Relaxed point defects in InAgSiSe4 (I-4)

Each is one defect in a periodic cell, named by the atoms that it adds and removes. Nearby atoms may have rearranged, and its site needn't be the most stable one. Unless it was free, the lattice is the bulk crystal's, which may come from another functional.

Ga in place of one Si atom (Ag8GaIn8Se32Si7, charge +1), relaxed in r2SCAN:
56
Lattice="-12.2338 0 0 0 -12.2338 0 -6.1169 -6.1169 10.3204" pbc="T T T"
In -6.11 -6.083 0.029
Ag -9.142 -3.134 0.046
Ag -3.103 -3.004 0.035
In -6.122 -0.025 0.034
Se -11.327 -9.995 0.982
Se -0.919 -8.344 0.992
Se -10.825 -4.539 1.542
Se -4.698 -4.495 1.536
Se -7.521 -1.648 1.517
Se -1.412 -1.599 1.52
Se -4.722 -10.663 1.569
Se -7.506 -7.694 1.553
Si -6.114 -9.174 2.61
Si -12.231 -3.057 2.59
Si -6.11 -3.065 2.62
Ga -12.221 -9.183 3.181
Se -10.776 -13.868 3.632
Se -4.684 -13.882 3.703
Se -7.582 -10.573 3.674
Se -4.653 -7.77 3.672
Se -13.682 -4.465 3.657
Se -7.554 -4.469 3.702
Se -13.824 -10.703 3.828
Se -10.631 -7.652 3.832
In -15.297 -15.294 5.181
In -9.174 -15.278 5.168
Ag -12.172 -12.257 5.193
Ag -6.13 -12.218 5.165
Ag -12.293 -6.112 5.196
Ag -6.109 -6.135 5.165
In -9.092 -9.175 5.278
In -3.132 -9.172 5.265
Se -10.617 -4.661 6.632
Se -13.843 -13.7 6.655
Se -7.761 -13.68 6.685
Se -10.554 -10.808 6.693
Se -4.509 -10.801 6.721
Se -13.913 -7.551 6.7
Se -7.714 -7.562 6.745
Se -4.476 -4.679 6.679
Si -15.226 -12.211 7.69
Si -9.231 -6.134 7.686
Si -9.168 -12.262 7.774
Si -15.296 -6.089 7.774
Se -7.814 -16.937 8.721
Se -16.656 -13.627 8.729
Se -13.815 -10.807 8.808
Se -10.646 -7.525 8.814
Se -13.827 -16.944 8.851
Se -10.643 -13.639 8.851
Se -7.782 -10.849 8.922
Se -16.675 -7.489 8.945
Ag -9.375 -15.431 10.228
Ag -15.094 -15.151 10.218
In -18.214 -12.184 10.2
In -6.27 -6.159 10.192

Ga in place of one Si atom (Ag8GaIn8Se32Si7, charge +3), relaxed in r2SCAN:
56
Lattice="-12.2338 0 0 0 -12.2338 0 -6.1169 -6.1169 10.3204" pbc="T T T"
In -6.122 -6.113 0.049
Ag -9.149 -3.092 0.032
In -6.074 -12.243 0.129
Ag -2.998 -9.157 0.152
Se -1.446 -1.724 1.35
Se -1.504 -7.468 1.444
Se -10.864 -4.547 1.388
Se -10.981 -10.844 1.497
Se -4.69 -4.523 1.533
Se -7.53 -1.649 1.525
Se -4.705 -10.574 1.6
Se -7.508 -7.664 1.637
Ga -12.033 -8.639 2.53
Si -12.265 -3.123 2.471
Si -6.106 -3.077 2.605
Si -6.143 -9.179 2.697
Se -12.809 -10.848 3.047
Se -10.799 -13.959 3.544
Se -4.665 -13.868 3.641
Se -7.632 -10.577 3.719
Se -10.416 -7.456 3.708
Se -13.692 -4.451 3.667
Se -7.551 -4.496 3.672
Se -4.68 -7.779 3.796
Ag -6.318 -12.407 5.049
In -15.282 -15.245 5.148
Ag -12.229 -12.38 5.111
Ag -12.196 -6.099 5.052
In -9.23 -3.124 5.116
Ag -6.113 -6.044 5.246
In -9.199 -9.151 5.267
In -3.793 -8.763 5.994
Se -10.717 -10.81 6.63
Se -13.84 -7.526 6.617
Se -13.807 -13.699 6.688
Se -7.88 -13.736 6.653
Se -4.575 -11.074 6.652
Se -7.772 -7.516 6.739
Se -10.666 -4.682 6.661
Se -4.397 -4.641 6.691
Si -9.274 -12.262 7.689
Si -15.159 -6.031 7.743
Si -15.246 -12.285 7.793
Si -9.238 -6.098 7.77
Se -7.825 -10.775 8.661
Se -16.605 -7.576 8.688
Se -7.803 -16.898 8.833
Se -16.713 -13.714 8.835
Se -13.846 -10.825 8.835
Se -10.677 -7.511 8.842
Se -10.604 -13.674 8.924
Se -13.817 -16.927 8.971
In -6.186 -12.175 10.119
In -6.216 -6.29 10.078
Ag -9.279 -9.263 10.243
Ag -15.026 -15.065 10.25

Ga in place of one Si atom (Ag8GaIn8Se32Si7, charge +2, atomic moments summing to 0.7 μB), relaxed in r2SCAN:
56
Lattice="-12.2338 0 0 0 -12.2338 0 -6.1169 -6.1169 10.3204" pbc="T T T"
In -6.127 -12.253 0.036
In -6.117 -6.087 0.032
Ag -9.151 -3.13 0.043
Ag -3.096 -3.005 0.023
Se -11.32 -9.995 0.984
Se -0.914 -8.351 0.986
Se -4.692 -4.488 1.527
Se -7.526 -1.649 1.515
Se -1.415 -1.601 1.519
Se -4.723 -10.66 1.571
Se -7.519 -7.694 1.558
Se -10.814 -4.545 1.553
Si -6.122 -9.176 2.612
Si -12.228 -3.059 2.58
Si -6.108 -3.06 2.613
Ga -12.225 -9.183 3.177
Se -10.785 -13.872 3.653
Se -4.688 -13.865 3.694
Se -7.589 -10.582 3.673
Se -4.663 -7.767 3.677
Se -13.674 -4.457 3.678
Se -7.542 -4.475 3.698
Se -13.819 -10.709 3.851
Se -10.636 -7.651 3.863
In -9.145 -15.273 5.159
In -3.085 -15.285 5.17
Ag -12.172 -12.26 5.204
Ag -6.134 -12.217 5.172
Ag -12.292 -6.104 5.198
Ag -6.112 -6.132 5.176
In -9.076 -9.189 5.288
In -3.15 -9.173 5.265
Se -13.854 -13.686 6.638
Se -10.602 -4.68 6.597
Se -7.751 -13.686 6.694
Se -10.557 -10.807 6.696
Se -4.521 -10.796 6.727
Se -13.915 -7.55 6.684
Se -4.481 -4.67 6.677
Se -7.702 -7.571 6.754
Si -15.231 -12.194 7.699
Si -9.226 -6.154 7.694
Si -9.171 -12.269 7.774
Si -15.294 -6.08 7.766
Se -7.825 -16.935 8.72
Se -16.644 -13.632 8.729
Se -13.817 -16.938 8.832
Se -10.648 -13.646 8.848
Se -13.811 -10.795 8.808
Se -10.659 -7.534 8.81
Se -7.778 -10.854 8.913
Se -16.67 -7.487 8.933
Ag -9.378 -15.426 10.232
Ag -15.086 -15.161 10.215
In -18.207 -12.182 10.2
In -6.269 -6.157 10.187

Ga in place of one Si atom (Ag16GaIn16Se64Si15, charge -1), relaxed in r2SCAN:
112
Lattice="0 -12.2338 -10.3204 -12.2338 0 -10.3204 12.2338 0 -10.3204" pbc="T T T"
Se -1.545 -10.667 -27.29
Ag -0.059 -12.205 -25.807
In -3.048 -9.252 -25.798
Se -4.495 -10.797 -24.253
Se 1.664 -10.798 -24.336
Se -1.669 -7.559 -24.336
Si 3.051 -12.225 -23.236
Si -3.055 -6.132 -23.233
Se -7.731 -10.85 -22.156
Se -1.636 -10.844 -22.128
Se 4.491 -10.831 -22.14
Se -4.496 -7.523 -22.134
Se 1.631 -7.511 -22.127
Se -1.623 -4.725 -22.138
In -12.161 -12.224 -20.639
In 6.115 -12.227 -20.642
Ag -3.068 -9.183 -20.644
Ag 3.066 -9.175 -20.647
In -6.12 -6.127 -20.64
In 0.005 -6.116 -20.64
Se 1.399 -10.612 -19.156
Se 7.518 -10.582 -19.183
Se -7.523 -7.771 -19.178
Se -1.402 -7.741 -19.151
Se -4.716 -4.494 -19.159
Se -1.375 -1.635 -19.186
Se -10.739 -10.719 -19.15
Se -4.714 -10.624 -19.144
Se 4.71 -7.73 -19.141
Se 1.411 -4.503 -19.139
Si -6.117 -9.179 -18.06
Si -0.001 -9.179 -18.062
Si 6.113 -9.177 -18.06
Ga 12.233 -9.177 -18.06
Si -0.004 -3.064 -18.064
Si 6.115 -3.061 -18.055
Se -1.438 -10.577 -16.968
Se 4.67 -10.589 -16.984
Se -4.674 -7.765 -16.987
Se 1.435 -7.778 -16.971
Se -10.692 -7.682 -16.973
Se -7.56 -4.469 -16.991
Se -1.45 -4.464 -16.978
Se 4.68 -4.465 -16.963
Se -4.677 -1.65 -16.992
Se -7.546 -10.548 -16.932
Se 7.542 -7.806 -16.935
Se 1.406 -1.659 -16.944
Ag -6.119 -12.226 -15.479
Ag 6.142 -12.219 -15.496
In -3.064 -9.17 -15.48
In 3.061 -9.185 -15.479
In -9.192 -9.104 -15.478
Ag -12.188 -6.16 -15.487
Ag -6.145 -6.139 -15.496
Ag -0.004 -6.112 -15.494
Ag 6.119 -6.126 -15.48
In -9.175 -3.071 -15.486
In -3.066 -3.053 -15.485
In 3.049 -3.063 -15.479
Se -4.453 -10.798 -13.981
Se 1.664 -10.81 -13.992
Se 4.452 -7.553 -13.987
Se -1.667 -7.542 -13.997
Se -10.563 -4.674 -13.966
Se -4.482 -4.681 -14.019
Se 1.65 -4.684 -13.984
Se 7.775 -4.68 -13.984
Se -1.677 -1.45 -13.966
Se -7.758 -1.44 -14.024
Se 4.458 -1.44 -13.989
Se -7.743 -7.559 -13.935
Si -3.047 -12.231 -12.888
Si -9.154 -6.108 -12.887
Si -3.072 -6.097 -12.915
Si 3.044 -6.124 -12.889
Si -9.166 -0.026 -12.914
Si -3.086 -0.015 -12.886
Se -1.62 -4.687 -11.868
Se -10.617 -1.435 -11.864
Se -1.615 -10.846 -11.79
Se -4.505 -7.505 -11.831
Se 1.613 -7.507 -11.785
Se -7.736 -4.701 -11.78
Se 4.495 -4.719 -11.816
Se -4.503 -1.42 -11.777
Se 1.62 -1.395 -11.816
Se 7.735 -1.4 -11.814
Ag 3.013 -9.23 -10.333
Ag -3.011 -9.13 -10.331
In -6.108 -6.117 -10.312
In -0.078 -6.132 -10.319
Ag -3.042 -3.086 -10.321
Ag 3.055 -3.059 -10.336
Ag 9.18 -3.06 -10.336
Ag -9.19 -3.035 -10.319
In -6.132 -0.005 -10.311
In -0.01 -0.007 -10.319
Se 1.372 -4.483 -8.873
Se -1.497 -7.634 -8.825
Se -4.707 -4.499 -8.812
Se -7.531 -1.618 -8.805
Se -1.415 -1.615 -8.814
Se 4.712 -1.622 -8.833
Si 0.001 -3.059 -7.744
Si 6.115 -3.06 -7.747
Se 1.447 -1.656 -6.661
Se -1.41 -4.461 -6.622
Se -4.685 -1.657 -6.643
In -3.053 -3.06 -5.158
Ag 0.005 -0.009 -5.172
Se -1.653 -1.434 -3.668
